Relaxed crystal structures

Cu4MnTe4 (C2/m), relaxed in r2SCAN:
{"group": "C2/m", "cell": {"a": 15.826, "b": 4.037, "c": 7.059, "beta": 116.5}, "sites": [["Mn", "2a", 0, 0, 0], ["Te", "4i", 0.1156, 0, 0.7832], ["Te", "4i", 0.6185, 0, 0.2842], ["Cu", "4i", 0.2987, 0, 0.9742], ["Cu", "4i", 0.7986, 0, 0.4546]]}

Sr3CoN3 (P63/m), relaxed in r2SCAN:
{"group": "P6_3/m", "cell": {"a": 7.617, "c": 5.28}, "sites": [["Sr", "6h", 0.3649, 0.0774, 0.25], ["Co", "2c", "1/3", "2/3", 0.25], ["N", "6h", 0.1096, 0.6941, 0.25]]}
